Relaxed structures: I4/mmm In(101) on R3m NiS(10-11)

3 cells of In(101) on 1 of NiS(10-11), with [1-3-1] along [01-1-1]; the film is strained by +1.5% and −4.5% in the plane and +2.9% along its normal. The learned potential PET-MAD placed the film on the substrate, for up to three pairs of terminations. DFT then relaxed up to 6 Å on each side of the interface, with the rest of the substrate held and the rest of the film rigid, and the same atoms of each slab alone.

The interface (In15Ni12S12), relaxed in r2SCAN+rVV10:
39
Lattice="5.5662 0 0 2.492 4.9771 0 0 0 38.4" pbc="T T F"
S 3.323 0.332 7.447
S 6.266 2.148 7.449
Ni 2.624 2.098 8.428
Ni 4.999 3.562 8.427
Ni 4.888 1.089 8.874
S 2.996 4.151 9.207
S 3.109 1.047 10.374
S 5.725 2.662 10.373
Ni 2.255 3.002 11.065
Ni 4.359 4.3 11.062
Ni 4.359 1.95 11.963
S 5.534 0.052 12.229
S 2.459 2.011 13.258
S 5.167 3.674 13.258
Ni 1.307 0.264 14.017
Ni 7.248 3.928 14.034
Ni 3.801 2.866 14.838
S 4.981 0.948 15.11
S 1.824 2.916 16.203
S 4.681 4.682 16.155
Ni 0.767 1.147 16.94
Ni 6.73 4.84 17.007
Ni 3.412 3.581 17.525
S 4.526 1.79 18.092
In 2.217 0.236 19.176
In 7.396 3.664 19.563
In 5.261 1.801 20.589
In 2.595 1.361 22.205
In 2.515 4.507 22.622
In 5.339 3.334 23.126
In 3.562 0.241 25.641
In 6.248 1.9 25.641
In 3.368 3.559 25.641
In 1.672 0.293 28.346
In 4.358 1.952 28.346
In 7.044 3.611 28.346
In 5.36 0.348 31.093
In 2.48 2.007 31.093
In 5.166 3.667 31.093

The strained slab of I4/mmm In(101) alone (In15), relaxed in r2SCAN+rVV10:
15
Lattice="5.5662 0 0 2.492 4.9771 0 0 0 24" pbc="T T F"
In 4.72 1.387 6.441
In 1.84 3.046 6.441
In 4.526 4.705 6.441
In 5.548 0.018 9.205
In 2.668 1.677 9.205
In 5.354 3.336 9.205
In 3.634 0.086 12.003
In 6.32 1.745 12.003
In 3.44 3.405 12.003
In 1.744 0.139 14.707
In 4.43 1.798 14.707
In 7.116 3.457 14.707
In 5.432 0.194 17.455
In 2.552 1.853 17.455
In 5.238 3.512 17.455
